Relaxed surfaces of FePd7 (Fm-3m)

Miller indices refer to the conventional cell with roughly a = 7.8 Å. A slab's termination, or an adsorbate's site, needn't be the most stable one. Unless it was free, the lattice is the bulk crystal's, which may come from another functional.

A (110) slab (4 Fe and 28 Pd atoms, net moment 24.1 μB), relaxed in r2SCAN with the first 16 atoms held:
32
Lattice="5.4962 0 0 0 7.7728 0 0 0 23.8984" pbc="T T F"
Pd 0 0 9.888
Pd 2.748 0 9.888
Pd 0 3.886 9.888
Fe 2.748 3.886 9.888
Pd 1.374 1.943 11.262
Pd 4.122 1.943 11.262
Pd 1.374 5.83 11.262
Pd 4.122 5.83 11.262
Fe 0 0 12.636
Pd 2.748 0 12.636
Pd 0 3.886 12.636
Pd 2.748 3.886 12.636
Pd 1.374 1.943 14.01
Pd 4.122 1.943 14.01
Pd 1.374 5.83 14.01
Pd 4.122 5.83 14.01
Pd 2.748 0 7.143
Pd 0 3.886 7.205
Fe 0 0 7.409
Pd 2.748 3.886 7.361
Pd 1.361 1.895 8.44
Pd 4.136 1.895 8.44
Pd 1.361 5.878 8.44
Pd 4.136 5.878 8.44
Pd 0 0 15.385
Pd 0 3.886 15.358
Fe 2.748 3.886 15.441
Pd 2.748 0 15.487
Pd 1.407 2.062 16.681
Pd 4.089 2.062 16.681
Pd 1.407 5.711 16.681
Pd 4.089 5.711 16.681

A (331) slab (6 Fe and 42 Pd atoms, net moment 35.8 μB), relaxed in r2SCAN with the first 20 atoms held:
48
Lattice="5.4962 0 0 2.7481 11.9787 0 0 0 24.9793" pbc="T T F"
Pd 2.748 0.63 10.706
Pd 5.496 0.63 10.706
Pd 4.122 6.62 10.706
Pd 6.87 6.62 10.706
Pd 1.374 2.837 11.598
Pd 4.122 2.837 11.598
Pd 2.748 8.826 11.598
Fe 5.496 8.826 11.598
Pd 2.748 5.044 12.49
Pd 5.496 5.044 12.49
Pd 4.122 11.033 12.49
Pd 6.87 11.033 12.49
Pd 2.748 1.261 13.381
Fe 5.496 1.261 13.381
Pd 4.122 7.25 13.381
Pd 6.87 7.25 13.381
Pd 1.374 3.468 14.273
Pd 4.122 3.468 14.273
Pd 2.748 9.457 14.273
Pd 5.496 9.457 14.273
Pd 5.496 3.848 7.217
Pd 2.748 3.843 7.335
Pd 4.114 6.034 8.073
Pd 6.879 6.034 8.073
Pd 5.496 11.958 8.06
Fe 5.496 0.053 8.306
Pd 1.362 2.146 8.85
Pd 4.134 2.146 8.85
Pd 2.748 8.215 8.887
Pd 5.496 8.233 8.989
Pd 5.496 4.391 9.828
Fe 2.748 4.486 9.78
Pd 4.113 10.39 9.751
Pd 6.879 10.39 9.751
Pd 4.111 11.698 15.134
Pd 6.881 11.698 15.134
Fe 2.748 5.69 15.196
Pd 5.496 5.729 15.168
Pd 5.496 1.912 16.06
Pd 4.118 7.846 16.09
Pd 6.875 7.846 16.09
Pd 2.748 1.927 16.159
Pd 1.406 4.22 16.833
Pd 4.09 4.22 16.833
Fe 5.496 10.149 16.756
Pd 2.748 9.991 16.925
Pd 1.398 0.136 17.749
Pd 4.098 0.136 17.749
